Relaxed structures from a DFT study of interstitial C near the interface of SiO2 on the polar faces of 4H-SiC

They can include metastable forms and reference structures, such as a clean host or a free molecule. Learned potentials proposed many of the starting structures, and made any amorphous part.

A periodic cell (C92H8O63Si120, charge -1, net moment 1 μB), relaxed in r2SCAN:
283
Lattice="11.0972 0 0 -0.4268 11.089 0 -0.8096 0.6209 25.9901" pbc="T T T"
C 4.064 4.638 0.485
C 4.927 1.639 0.638
C 3.175 7.625 0.611
C 7.963 1.038 0.718
C 1.886 2.382 0.741
C 0.976 5.299 0.714
C 6.162 6.864 0.683
C 8.278 9.024 0.688
C 2.32 10.558 0.74
C 10.853 0.106 0.754
C 10.015 3.051 0.773
C 7.036 3.889 0.757
C 9.187 6.065 0.797
C 0.185 8.287 0.783
C 5.304 9.817 0.766
Si 3.624 2.903 1.221
Si 2.757 5.854 1.155
Si 6.598 2.175 1.33
Si 5.742 5.131 1.277
Si 7.858 7.319 1.338
Si 4.881 8.086 1.317
Si 1.897 8.817 1.326
Si 7.035 10.32 1.255
Si 4.034 11.043 1.347
Si 1.462 0.66 1.363
Si 0.607 3.578 1.37
Si 8.739 4.317 1.376
Si -0.223 6.584 1.419
Si 9.985 9.495 1.365
Si 9.634 1.362 1.481
C 3.62 2.904 3.143
C 2.752 5.846 3.104
C 1.47 0.671 3.239
C 6.598 2.154 3.213
C 0.619 3.612 3.243
C 8.738 4.36 3.244
C 5.732 5.114 3.173
C 7.879 7.32 3.217
C 4.881 8.073 3.196
C 1.906 8.806 3.21
C 10.003 9.52 3.242
C 7.038 10.313 3.171
C 4.036 11.039 3.22
C 9.605 1.389 3.31
C -0.22 6.574 3.27
Si 6.174 0.432 3.841
Si 3.186 1.183 3.837
Si 5.312 3.391 3.823
Si 2.34 4.132 3.804
Si 7.44 5.597 3.842
Si 4.45 6.341 3.805
Si 1.498 7.074 3.835
Si 6.595 8.572 3.821
Si 3.609 9.308 3.846
Si 0.211 1.899 3.904
Si 8.303 2.636 3.872
Si 10.447 4.847 3.879
Si 9.584 7.806 3.878
Si 0.621 10.028 3.864
Si 8.731 10.753 3.882
C 6.175 0.423 5.726
C 3.185 1.181 5.732
C 8.305 2.639 5.745
C 5.315 3.388 5.718
C 2.339 4.136 5.708
C 7.444 5.602 5.73
C 4.454 6.343 5.703
C 1.494 7.076 5.726
C 6.593 8.57 5.714
C 3.61 9.306 5.732
C 0.201 1.906 5.772
C 10.444 4.857 5.754
C 9.587 7.813 5.758
C 0.625 10.035 5.754
C 8.733 10.761 5.756
Si 4.885 8.066 6.348
Si 1.481 0.679 6.383
Si 9.583 1.402 6.377
Si 6.595 2.147 6.351
Si 3.608 2.906 6.358
Si 0.641 3.636 6.372
Si 8.73 4.368 6.364
Si 5.73 5.117 6.351
Si 2.764 5.85 6.372
Si -0.214 6.585 6.366
Si 7.866 7.334 6.357
Si 1.91 8.8 6.37
Si 10.016 9.539 6.393
Si 7.024 10.285 6.373
Si 4.039 11.032 6.365
C 9.579 1.401 8.247
C 6.596 2.145 8.217
C 3.604 2.909 8.24
C 0.645 3.638 8.247
C 8.735 4.37 8.235
C 5.728 5.123 8.232
C -0.21 6.593 8.239
C 7.863 7.344 8.229
C 4.886 8.06 8.229
C 1.908 8.798 8.249
C 7.029 10.29 8.249
C 4.037 11.031 8.249
C 1.475 0.687 8.26
C 2.76 5.853 8.269
C 10.019 9.546 8.274
Si 10.04 3.117 8.848
Si 6.996 3.872 8.832
Si 9.164 6.127 8.826
Si 7.87 0.927 8.904
Si 4.89 1.693 8.867
Si 1.914 2.41 8.915
Si 4.034 4.619 8.914
Si 1.054 5.356 8.91
Si 6.163 6.843 8.891
Si 3.192 7.579 8.912
Si 0.205 8.312 8.904
Si 8.303 9.059 8.905
Si 5.329 9.775 8.865
Si 2.313 10.528 8.872
Si -0.658 11.279 8.911
C 4.888 1.714 10.735
C 10.049 3.106 10.705
C 6.988 3.865 10.679
C 9.163 6.137 10.671
C 5.335 9.766 10.728
C 2.299 10.529 10.736
C 7.868 0.931 10.811
C 1.912 2.419 10.823
C 4.037 4.618 10.823
C 1.052 5.351 10.817
C 6.16 6.85 10.791
C 3.193 7.581 10.821
C 0.206 8.309 10.794
C 8.303 9.064 10.796
C -0.657 11.291 10.804
Si 8.731 4.369 11.105
Si 4.036 11.036 11.217
Si 1.495 0.689 11.432
Si 9.575 1.432 11.448
Si 6.589 2.168 11.447
Si 5.772 5.108 11.397
Si -0.255 6.576 11.4
Si 7.881 7.32 11.397
Si 1.914 8.822 11.44
Si 10.024 9.558 11.41
Si 3.613 2.89 11.497
Si 0.604 3.626 11.459
Si 2.767 5.853 11.459
Si 4.89 8.096 11.483
Si 7.003 10.293 11.452
C 8.747 4.362 12.827
C 4.359 11.162 12.901
C 1.501 0.697 13.304
C 5.813 5.108 13.282
C -0.283 6.544 13.298
C 7.901 7.289 13.295
C 1.889 8.808 13.325
C 10.041 9.572 13.282
C 7.042 10.271 13.341
C 9.563 1.457 13.404
C 6.636 2.228 13.373
C 0.563 3.625 13.416
C 2.78 5.861 13.363
C 3.602 2.91 13.476
C 4.898 8.092 13.454
Si 7.64 5.456 13.804
Si 8.346 2.899 13.876
Si 10.2 4.806 13.856
Si 4.547 6.317 13.943
Si 1.418 7.073 13.91
Si 9.603 7.829 13.856
Si 0.645 10.07 13.919
Si 8.732 10.776 13.94
Si 6.198 0.463 14.011
Si 0.184 1.87 13.992
Si 5.363 3.425 13.964
Si 2.255 4.189 14.043
Si 6.66 8.552 13.988
Si 3.122 1.203 14.196
Si 3.5 9.166 14.26
C 3.924 10.937 14.291
C 8.728 4.422 15.152
H 1.248 7.085 15.361
O 9.55 7.937 15.494
O 6.607 0.647 15.61
O 5.522 3.623 15.604
O 4.741 6.141 15.583
O 7.002 8.571 15.628
O 0.738 10.269 15.569
O 8.795 10.508 15.575
O 0.185 1.611 15.664
O 1.979 4.475 15.66
O 2.675 1.443 15.771
O 3.175 8.617 15.768
Si 8.507 9.011 16.144
H 8.71 4.459 16.239
Si 1.379 0.633 16.301
Si 5.16 4.89 16.535
H 10.209 1.663 17.018
Si 2.358 5.026 17.136
Si 6.268 0.797 17.155
O 2.329 6.629 17.312
Si 2.975 8.112 17.274
O 3.861 4.504 17.428
O 7.338 1.917 17.598
O 4.842 1.447 17.657
O 6.251 5.272 17.668
O 8.779 8.966 17.719
O 5.982 10.401 17.846
O 9.951 1.498 17.94
O 4.46 8.122 17.91
O 1.122 11.487 17.89
O 2 9.051 18.168
O 1.448 4.394 18.317
Si 8.625 2.196 18.493
O 8.833 3.81 18.595
Si 5.537 9.06 18.649
O 8.968 6.527 18.802
Si 8.379 8.033 18.968
O 6.767 8.077 19.02
Si 1.433 10.322 18.992
Si 4.553 2.181 19.084
O 2.986 2.515 19.334
Si 5.875 5.014 19.26
O 5.452 3.466 19.409
Si 8.724 5.106 19.554
Si 1.861 3.61 19.679
O 0.033 10.049 19.739
H 4.839 5.915 19.755
O 8.251 1.484 19.894
O 4.87 9.527 20.037
O 5.032 1.117 20.201
O 7.221 5.199 20.151
O 2.507 10.676 20.182
O 0.503 2.95 20.279
O 8.969 8.681 20.319
O 9.807 4.897 20.735
Si 4.068 10.766 20.661
O 2.417 4.627 20.855
Si 10.059 9.723 20.892
Si 8.701 1.201 21.395
Si -0.512 3.62 21.367
O 9.281 11.022 21.462
O 1.064 6.706 21.735
O 9.524 2.523 21.854
O -0.253 9.012 22.117
Si 1.675 5.258 22.157
O 4.501 10.726 22.227
O 7.354 0.968 22.28
O 0.446 4.239 22.543
Si 0.202 7.62 22.758
Si 5.614 11.538 23.09
O 9.975 6.773 23.191
O 2.575 5.55 23.471
O 5.228 1.579 23.874
O 1.153 7.894 24.046
O 8.835 4.453 24.09
O 4.083 3.7 24.206
O 9.796 2.035 24.338
O 5.102 5.983 24.303
O 3.946 8.174 24.255
O 6.691 8.238 24.265
O 2.387 10.106 24.316
O 8.699 10.385 24.327
O 6.139 10.63 24.307
O -0.001 11.218 24.324
O 2.616 1.575 24.353
Si 9.597 5.866 24.463
Si 3.689 5.185 24.591
Si 4.059 2.211 24.754
Si 5.333 7.509 24.808
Si 2.45 8.552 24.755
Si 7.314 9.667 24.829
Si 1.5 11.308 24.89
Si 9.639 11.619 24.887
Si 8.807 3.119 25.041
O 7.459 2.133 25.309
O -0.085 5.656 25.275
O 8.557 6.76 25.339
H 0.993 3.016 25.636
H 6.262 4.499 25.653
H -0.646 8.861 25.678
H 4.462 10.449 25.664

A periodic cell (C92H8O63Si120, net moment 2 μB), relaxed in r2SCAN:
283
Lattice="11.0972 0 0 -0.4268 11.089 0 -0.8096 0.6209 25.9901" pbc="T T T"
C 4.064 4.646 0.489
C 4.932 1.647 0.643
C 3.177 7.635 0.614
C 7.966 1.048 0.725
C 1.891 2.392 0.748
C 0.978 5.309 0.717
C 6.164 6.873 0.685
C 8.282 9.035 0.691
C 2.323 10.569 0.746
C 10.856 0.119 0.754
C 10.018 3.06 0.774
C 7.04 3.899 0.761
C 9.19 6.076 0.803
C 0.19 8.298 0.789
C 5.308 9.827 0.773
Si 3.629 2.911 1.225
Si 2.76 5.864 1.157
Si 6.602 2.185 1.333
Si 5.744 5.14 1.276
Si 7.86 7.33 1.339
Si 4.884 8.096 1.318
Si 1.903 8.828 1.33
Si 7.04 10.33 1.258
Si 1.465 0.671 1.367
Si 0.611 3.588 1.372
Si 8.744 4.328 1.377
Si -0.218 6.595 1.422
Si 9.99 9.508 1.366
Si 4.038 11.053 1.351
Si 9.639 1.374 1.483
C 2.76 5.857 3.111
C 1.479 0.682 3.247
C 6.606 2.165 3.22
C 3.629 2.914 3.151
C 0.628 3.622 3.25
C 8.746 4.371 3.249
C 5.739 5.125 3.178
C 7.887 7.331 3.221
C 4.889 8.085 3.203
C 1.916 8.818 3.219
C 10.012 9.533 3.247
C 7.046 10.325 3.178
C 4.044 11.049 3.229
C 9.614 1.401 3.317
C -0.21 6.586 3.277
Si 6.183 0.443 3.845
Si 3.195 1.193 3.843
Si 5.321 3.402 3.827
Si 2.35 4.142 3.808
Si 7.449 5.608 3.841
Si 4.459 6.354 3.808
Si 1.509 7.086 3.84
Si 6.603 8.584 3.822
Si 0.223 1.909 3.908
Si 8.312 2.647 3.874
Si 10.457 4.859 3.88
Si 9.593 7.817 3.878
Si 3.618 9.32 3.852
Si 0.631 10.04 3.868
Si 8.74 10.764 3.884
C 6.187 0.435 5.738
C 3.199 1.192 5.746
C 5.328 3.401 5.727
C 2.355 4.147 5.719
C 7.456 5.613 5.734
C 4.467 6.358 5.713
C 1.509 7.092 5.738
C 6.605 8.582 5.721
C 3.623 9.321 5.746
C 0.219 1.915 5.783
C 8.318 2.65 5.753
C 10.459 4.868 5.759
C 9.6 7.825 5.761
C 0.639 10.047 5.764
C 8.744 10.773 5.763
Si 1.499 0.687 6.395
Si 9.598 1.413 6.375
Si 6.607 2.16 6.354
Si 3.625 2.917 6.367
Si 0.656 3.648 6.373
Si 8.745 4.38 6.36
Si 5.743 5.13 6.351
Si 2.778 5.863 6.375
Si -0.2 6.598 6.365
Si 7.878 7.345 6.354
Si 4.899 8.08 6.355
Si 1.925 8.817 6.382
Si 10.029 9.55 6.39
Si 7.036 10.296 6.375
Si 4.053 11.044 6.376
C 9.601 1.413 8.249
C 6.612 2.159 8.229
C 8.753 4.384 8.237
C 5.743 5.137 8.237
C -0.192 6.606 8.242
C 7.878 7.356 8.231
C 4.902 8.079 8.247
C 1.501 0.693 8.287
C 3.626 2.917 8.26
C 0.664 3.65 8.253
C 2.777 5.866 8.278
C 1.929 8.82 8.276
C 10.037 9.558 8.275
C 7.044 10.301 8.261
C 4.058 11.045 8.275
Si 10.058 3.131 8.844
Si 7.015 3.89 8.824
Si 9.181 6.142 8.82
Si 7.894 0.941 8.894
Si 4.911 1.7 8.888
Si 1.931 2.423 8.921
Si 4.051 4.631 8.917
Si 1.071 5.369 8.91
Si 6.179 6.857 8.891
Si 3.208 7.59 8.919
Si 0.222 8.325 8.903
Si 8.324 9.068 8.894
Si 5.345 9.793 8.883
Si 2.348 10.545 8.914
Si -0.64 11.289 8.909
C 10.068 3.121 10.706
C 7.012 3.893 10.675
C 9.18 6.154 10.667
C 7.897 0.948 10.802
C 4.922 1.722 10.781
C 1.931 2.433 10.835
C 4.054 4.629 10.832
C 1.066 5.364 10.822
C 6.175 6.864 10.798
C 3.211 7.59 10.834
C 0.225 8.323 10.796
C 8.333 9.068 10.789
C 5.362 9.788 10.769
C 2.357 10.551 10.819
C -0.637 11.3 10.806
Si 8.757 4.391 11.097
Si 4.101 11.061 11.312
Si 1.502 0.71 11.443
Si 9.601 1.449 11.44
Si 6.638 2.21 11.416
Si 5.786 5.123 11.398
Si -0.242 6.589 11.397
Si 7.897 7.33 11.392
Si 10.048 9.568 11.407
Si 7.059 10.298 11.419
Si 3.627 2.909 11.504
Si 0.619 3.641 11.461
Si 2.779 5.861 11.464
Si 4.905 8.1 11.49
Si 1.926 8.817 11.455
C 8.764 4.391 12.82
C 4.398 11.161 13.082
C 1.446 0.723 13.308
C 5.825 5.105 13.286
C -0.294 6.547 13.296
C 7.904 7.306 13.293
C 1.847 8.758 13.335
C 10.059 9.578 13.283
C 7.106 10.283 13.311
C 9.565 1.476 13.403
C 6.694 2.268 13.355
C 0.566 3.639 13.421
C 2.784 5.862 13.371
C 3.607 2.915 13.488
C 4.899 8.09 13.47
Si 7.651 5.471 13.805
Si 6.384 0.529 13.909
Si 8.389 2.938 13.866
Si 10.209 4.825 13.856
Si 1.391 7.041 13.922
Si 9.605 7.84 13.858
Si 0.648 10.073 13.926
Si 8.782 10.786 13.934
Si 0.162 1.895 14.007
Si 5.374 3.428 13.975
Si 4.554 6.303 13.955
Si 6.664 8.56 13.984
Si 2.252 4.2 14.053
Si 3.009 1.266 14.202
C 3.576 10.834 14.172
Si 3.433 9.041 14.275
C 8.741 4.438 15.15
H 1.228 7.047 15.373
O 6.157 0.486 15.518
O 9.55 7.963 15.493
O 5.542 3.611 15.611
O 4.736 6.118 15.589
O 6.997 8.591 15.615
O 0.752 10.282 15.571
O 8.762 10.531 15.573
O 0.17 1.612 15.676
O 1.965 4.463 15.665
O 2.655 1.48 15.793
O 3.167 8.552 15.796
Si 8.499 9.023 16.148
H 8.722 4.465 16.236
Si 1.366 0.64 16.324
Si 5.15 4.872 16.551
Si 6.183 0.703 17.111
H 10.244 1.697 17.069
Si 2.338 4.982 17.155
O 2.288 6.583 17.339
Si 2.944 8.058 17.311
O 7.409 1.716 17.37
O 3.847 4.466 17.424
O 4.841 1.424 17.692
O 6.224 5.272 17.685
O 8.754 8.961 17.721
O 5.926 10.319 17.792
O 4.424 8.048 17.949
O 1.123 11.477 17.902
O 9.97 1.524 17.985
O 1.974 9.03 18.165
O 1.433 4.327 18.321
Si 8.556 2.132 18.423
O 8.663 3.759 18.511
O 8.934 6.472 18.719
Si 5.511 9.001 18.656
Si 8.369 7.98 18.947
O 6.756 8.037 19.011
Si 1.417 10.299 19.002
Si 4.562 2.153 19.124
Si 5.864 4.99 19.28
O 3.003 2.501 19.361
O 5.497 3.422 19.396
Si 8.684 5.055 19.486
Si 1.853 3.57 19.7
O 0.009 10.026 19.724
O 8.127 1.448 19.822
H 4.8 5.85 19.786
O 4.868 9.505 20.037
O 5.024 1.083 20.234
O 7.214 5.203 20.155
O 2.498 10.641 20.185
O 0.516 2.873 20.292
O 8.989 8.587 20.299
O 9.814 4.821 20.612
Si 4.054 10.728 20.681
O 2.384 4.61 20.861
Si 10.029 9.684 20.869
Si 8.627 1.165 21.322
Si -0.538 3.567 21.327
O 9.197 10.976 21.371
O 1.046 6.697 21.741
O 9.47 2.478 21.777
O -0.274 9.016 22.111
O 7.307 0.938 22.241
Si 1.631 5.238 22.163
O 4.477 10.677 22.244
O 0.382 4.226 22.513
Si 0.193 7.627 22.759
Si 5.589 11.515 23.089
O 9.967 6.778 23.192
O 2.532 5.506 23.483
O 5.207 1.565 23.861
O 1.154 7.91 24.039
O 8.826 4.464 24.094
O 4.112 3.708 24.215
O 9.785 2.046 24.321
O 5.079 6 24.294
O 3.943 8.195 24.257
O 6.69 8.245 24.267
O 2.384 10.123 24.321
O 8.699 10.396 24.324
O 6.14 10.637 24.315
O -0.002 11.234 24.325
O 2.608 1.598 24.363
Si 9.593 5.874 24.468
Si 3.677 5.186 24.59
Si 4.06 2.218 24.756
Si 5.327 7.521 24.806
Si 2.447 8.569 24.755
Si 7.317 9.674 24.83
Si 1.497 11.326 24.895
Si 9.635 11.634 24.882
Si 8.804 3.128 25.04
O 7.456 2.142 25.315
O -0.087 5.665 25.278
O 8.56 6.774 25.346
H 0.999 3.026 25.643
H 6.264 4.508 25.656
H -0.639 8.873 25.684
H 4.465 10.46 25.671

A periodic cell (C92H8O63Si120, charge -2), relaxed in r2SCAN:
283
Lattice="11.0972 0 0 -0.4268 11.089 0 -0.8096 0.6209 25.9901" pbc="T T T"
C 4.065 4.638 0.488
C 4.93 1.638 0.638
C 3.176 7.626 0.612
C 7.965 1.041 0.719
C 1.888 2.383 0.743
C 0.978 5.301 0.716
C 6.163 6.864 0.685
C 8.278 9.026 0.69
C 2.321 10.559 0.743
C 10.855 0.106 0.758
C 10.017 3.053 0.775
C 7.038 3.89 0.759
C 9.188 6.066 0.798
C 0.186 8.287 0.785
C 5.306 9.818 0.767
Si 3.626 2.902 1.225
Si 2.759 5.855 1.161
Si 6.6 2.176 1.334
Si 5.743 5.131 1.282
Si 7.859 7.321 1.342
Si 4.882 8.087 1.321
Si 1.898 8.818 1.33
Si 7.036 10.321 1.26
Si 1.463 0.661 1.369
Si 0.609 3.58 1.375
Si 8.741 4.319 1.38
Si -0.221 6.585 1.424
Si 9.986 9.496 1.371
Si 4.036 11.044 1.352
Si 9.636 1.364 1.485
C 3.622 2.904 3.144
C 2.754 5.846 3.105
C 1.471 0.671 3.242
C 6.599 2.154 3.214
C 0.621 3.612 3.245
C 8.739 4.36 3.245
C 5.732 5.114 3.174
C 7.88 7.32 3.218
C 4.882 8.074 3.197
C 1.907 8.807 3.212
C 10.003 9.52 3.244
C 7.039 10.314 3.173
C 4.038 11.039 3.222
C 9.606 1.389 3.311
C -0.219 6.574 3.272
Si 6.175 0.432 3.848
Si 3.188 1.182 3.845
Si 5.313 3.391 3.83
Si 2.341 4.131 3.811
Si 7.441 5.597 3.847
Si 4.451 6.342 3.812
Si 1.5 7.074 3.841
Si 6.595 8.573 3.827
Si 0.213 1.899 3.91
Si 8.304 2.636 3.878
Si 10.448 4.847 3.885
Si 9.585 7.806 3.884
Si 3.609 9.309 3.852
Si 0.622 10.029 3.871
Si 8.732 10.753 3.889
C 6.175 0.423 5.728
C 3.186 1.18 5.735
C 8.306 2.638 5.746
C 5.316 3.387 5.719
C 2.341 4.134 5.71
C 7.444 5.601 5.73
C 4.454 6.344 5.705
C 1.495 7.076 5.727
C 6.593 8.57 5.716
C 3.61 9.306 5.734
C 0.202 1.905 5.775
C 10.446 4.856 5.755
C 9.588 7.812 5.758
C 0.625 10.035 5.756
C 8.731 10.76 5.759
Si 1.483 0.678 6.394
Si 9.583 1.401 6.384
Si 6.595 2.146 6.36
Si 3.611 2.904 6.37
Si 0.643 3.634 6.38
Si 8.731 4.367 6.369
Si 5.731 5.116 6.358
Si 2.764 5.849 6.38
Si -0.213 6.584 6.372
Si 7.866 7.334 6.363
Si 4.885 8.067 6.359
Si 1.911 8.799 6.379
Si 10.016 9.538 6.4
Si 7.022 10.285 6.384
Si 4.04 11.031 6.376
C 9.579 1.4 8.247
C 6.595 2.143 8.219
C 3.607 2.906 8.245
C 0.648 3.635 8.249
C 8.735 4.369 8.234
C 5.727 5.121 8.23
C -0.209 6.591 8.239
C 7.862 7.344 8.228
C 4.885 8.062 8.235
C 1.478 0.685 8.265
C 2.76 5.851 8.27
C 1.908 8.797 8.251
C 10.017 9.545 8.274
C 7.024 10.289 8.255
C 4.037 11.029 8.252
Si 6.995 3.869 8.837
Si 9.163 6.126 8.829
Si 7.87 0.927 8.912
Si 4.89 1.685 8.89
Si 1.919 2.407 8.929
Si 10.041 3.116 8.854
Si 4.035 4.616 8.925
Si 1.055 5.353 8.917
Si 6.162 6.842 8.895
Si 3.19 7.577 8.92
Si 0.205 8.312 8.911
Si 8.3 9.06 8.911
Si 5.32 9.778 8.891
Si 2.32 10.526 8.89
Si -0.657 11.278 8.918
C 4.892 1.7 10.746
C 10.051 3.105 10.705
C 6.989 3.864 10.677
C 9.161 6.136 10.668
C 2.306 10.519 10.741
C 7.869 0.93 10.81
C 1.918 2.415 10.83
C 4.037 4.617 10.824
C 1.05 5.348 10.817
C 6.161 6.846 10.786
C 3.189 7.576 10.82
C 0.202 8.307 10.795
C 8.299 9.064 10.797
C 5.322 9.765 10.752
C -0.658 11.29 10.801
Si 8.731 4.368 11.106
Si 4.033 11.031 11.323
Si 1.503 0.679 11.44
Si 5.772 5.105 11.399
Si -0.257 6.574 11.402
Si 7.877 7.32 11.397
Si 1.913 8.82 11.45
Si 10.021 9.56 11.414
Si 9.576 1.43 11.452
Si 6.584 2.166 11.455
Si 3.623 2.883 11.528
Si 0.61 3.621 11.468
Si 2.764 5.85 11.468
Si 4.886 8.086 11.488
Si 6.991 10.293 11.453
C 8.75 4.366 12.825
C 4.124 11.367 13.003
C 1.509 0.686 13.295
C 5.82 5.107 13.28
C -0.293 6.544 13.292
C 7.895 7.295 13.291
C 1.879 8.796 13.328
C 10.025 9.58 13.283
C 6.987 10.286 13.333
C 9.567 1.461 13.402
C 6.639 2.23 13.366
C 0.566 3.625 13.418
C 2.765 5.869 13.366
C 4.896 8.054 13.436
C 3.597 2.969 13.49
Si 7.64 5.46 13.8
Si 9.596 7.833 13.845
Si 8.339 2.897 13.868
Si 10.201 4.803 13.853
Si 4.54 6.297 13.937
Si 1.404 7.072 13.915
Si 0.653 10.077 13.918
Si 8.698 10.789 13.928
Si 6.098 0.458 14.017
Si 0.205 1.86 13.991
Si 5.362 3.425 13.954
Si 6.636 8.556 13.977
Si 3.246 1.146 14.07
Si 2.26 4.191 14.051
Si 3.508 9.102 14.278
C 3.963 10.796 14.47
C 8.728 4.424 15.146
H 1.199 7.053 15.363
O 9.541 7.939 15.485
O 6.619 0.75 15.59
O 5.548 3.614 15.599
O 4.731 6.115 15.581
O 6.99 8.569 15.619
O 0.756 10.277 15.566
O 8.767 10.514 15.562
O 2.698 1.494 15.666
O 0.197 1.61 15.664
O 1.958 4.492 15.668
O 3.138 8.439 15.741
Si 8.496 9.014 16.124
Si 1.454 0.664 16.243
H 8.709 4.462 16.233
Si 5.155 4.867 16.527
H 10.237 1.635 17.006
Si 6.252 0.824 17.129
Si 2.353 4.995 17.148
Si 2.959 8.069 17.276
O 3.859 4.468 17.425
O 2.319 6.588 17.402
O 7.315 1.93 17.636
O 4.83 1.463 17.665
O 6.24 5.263 17.668
O 8.786 8.973 17.699
O 5.965 10.413 17.802
O 1.187 11.512 17.848
O 9.949 1.49 17.925
O 4.446 8.133 17.912
O 1.987 9.042 18.143
O 1.444 4.341 18.324
Si 8.632 2.194 18.483
O 8.847 3.81 18.599
Si 5.541 9.073 18.616
O 8.974 6.533 18.805
Si 8.386 8.044 18.946
Si 1.455 10.34 18.946
O 6.774 8.089 18.99
Si 4.557 2.185 19.094
Si 5.87 5.02 19.258
O 2.989 2.493 19.38
O 5.435 3.48 19.44
Si 8.725 5.109 19.549
Si 1.857 3.585 19.694
O 0.054 10.096 19.718
H 4.843 5.933 19.756
O 8.278 1.485 19.895
O 4.914 9.54 20.027
O 7.222 5.204 20.145
O 2.537 10.667 20.147
O 5.056 1.123 20.208
O 0.496 2.934 20.305
O 8.985 8.705 20.291
Si 4.089 10.765 20.643
O 9.803 4.899 20.74
O 2.408 4.615 20.866
Si 10.081 9.743 20.862
Si 8.71 1.2 21.395
Si -0.522 3.622 21.377
O 9.301 11.028 21.467
O 1.068 6.702 21.738
O 9.512 2.53 21.874
O -0.236 9.014 22.085
Si 1.67 5.252 22.164
O 4.503 10.718 22.218
O 7.361 0.956 22.278
O 0.433 4.245 22.556
Si 0.206 7.629 22.747
Si 5.614 11.532 23.081
O 9.977 6.788 23.193
O 2.57 5.544 23.48
O 5.226 1.574 23.866
O 1.154 7.907 24.039
O 8.841 4.459 24.094
O 4.092 3.7 24.21
O 9.802 2.039 24.347
O 5.1 5.985 24.304
O 3.946 8.176 24.256
O 6.691 8.239 24.268
O 2.393 10.111 24.322
O 8.699 10.389 24.33
O 6.138 10.63 24.306
O 0.001 11.217 24.328
O 2.617 1.58 24.355
Si 9.603 5.874 24.463
Si 3.69 5.184 24.596
Si 4.064 2.21 24.754
Si 5.332 7.511 24.811
Si 2.45 8.556 24.756
Si 7.313 9.671 24.832
Si 1.502 11.312 24.895
Si 9.641 11.621 24.892
Si 8.811 3.124 25.044
O 7.46 2.139 25.309
O -0.081 5.663 25.275
O 8.56 6.764 25.339
H 0.995 3.016 25.638
H 6.263 4.499 25.655
H -0.646 8.861 25.68
H 4.464 10.451 25.666
